Relaxed structures from a DFT study of OH adsorbed on Si(100)-(2×1), with one Cl on each dimer atom

They can include metastable forms and reference structures, such as a clean host or a free molecule. Learned potentials proposed many of the starting structures, and made any amorphous part.

A slab (Cl8H17OSi56, net moment 1 μB), relaxed in r2SCAN+rVV10 with the first 32 atoms held:
82
Lattice="10.8715 0 0 0 10.8715 0 0 0 28" pbc="T T F"
H 0.805 0.805 5.004
H 6.24 0.804 5
H 1.913 1.913 5.004
H 7.35 1.914 5
H 3.523 3.523 5.004
H 8.958 3.522 5
H 4.63 4.63 5.004
H 10.068 4.632 5
H 0.804 6.24 5
H 6.241 6.241 5.004
H 7.348 7.348 5.004
H 1.914 7.35 5
H 3.522 8.958 5
H 8.959 8.959 5.004
H 4.632 10.068 5
H 10.066 10.066 5.004
Si 0 0 5.927
Si 5.436 0 5.927
Si 2.718 2.718 5.927
Si 8.154 2.718 5.927
Si 0 5.436 5.927
Si 5.436 5.436 5.927
Si 2.718 8.154 5.927
Si 8.154 8.154 5.927
Si 4.077 1.359 7.286
Si 9.513 1.359 7.286
Si 1.359 4.077 7.286
Si 6.795 4.077 7.286
Si 4.077 6.795 7.286
Si 9.513 6.795 7.286
Si 1.359 9.513 7.286
Si 6.795 9.513 7.286
Si 8.129 0.025 8.642
Si 5.455 2.699 8.646
Si 10.857 2.73 8.639
Si 8.173 5.425 8.64
Si 2.696 5.458 8.647
Si 0.024 8.13 8.647
Si 5.425 8.169 8.64
Si 2.729 10.852 8.64
Si 1.349 1.347 9.942
Si 4.076 4.079 9.932
Si 6.807 6.805 9.944
Si 9.51 9.515 9.919
Si 9.523 4.085 10.046
Si 4.069 9.502 10.046
Si 6.794 1.36 10.078
Si 1.36 6.794 10.087
Si 2.711 2.717 11.255
Si 5.436 5.444 11.256
Si 8.168 8.18 11.271
Si 10.845 10.859 11.268
Si 8.164 2.747 11.44
Si 5.407 10.86 11.441
Si 10.864 5.423 11.468
Si 2.731 8.162 11.469
Si 9.576 1.342 12.71
Si 4.012 1.409 12.716
Si 1.428 4.017 12.744
Si 6.744 4.142 12.715
Si 4.136 6.726 12.748
Si 9.44 6.851 12.725
Si 6.812 9.448 12.712
Si 1.302 9.588 12.722
Si 2.221 0.502 13.945
Si 0.512 2.215 13.949
Si 4.96 3.193 13.911
Si 3.261 4.891 13.942
Si 7.652 5.931 13.946
Si 8.411 10.615 13.921
Si 5.939 7.641 13.951
Si 0.098 8.059 14.043
O 1.244 6.942 14.422
H 1.417 6.707 15.342
Cl 7.788 0.368 15.77
Cl 0.005 2.693 15.889
Cl 5.41 2.744 15.868
Cl 8.18 5.431 15.876
Cl 5.463 8.146 15.892
Cl 10.267 8.748 15.859
Cl 2.718 10.845 15.876
Cl 2.971 5.164 15.992
